Relaxed surfaces of CdSe (F-43m)

Miller indices refer to the conventional cell with roughly a = 6.1 Å. A slab's termination, or an adsorbate's site, needn't be the most stable one. Unless it was free, the lattice is the bulk crystal's, which may come from another functional.

A (110) slab (10 Cd and 10 Se atoms), relaxed in r2SCAN+rVV10 with the first 4 atoms held:
20
Lattice="4.2797 0 0 0 6.0524 0 0 0 33.6387" pbc="T T F"
Cd 0 0 15.749
Se 2.14 1.513 15.749
Cd 2.14 3.026 17.889
Se 0 4.539 17.889
Se 2.14 1.643 6.833
Cd 0 0.421 7.586
Cd 2.14 2.973 9.088
Se 0 4.519 9.282
Se 2.14 1.528 11.347
Cd 0 6.032 11.459
Cd 2.14 2.981 13.547
Se 0 4.525 13.602
Se 2.14 1.498 20.036
Cd 0 6.007 20.092
Cd 2.14 3.006 22.18
Se 0 4.554 22.292
Se 2.14 1.493 24.357
Cd 0 5.999 24.55
Cd 2.14 3.447 26.053
Se 0 4.669 26.805
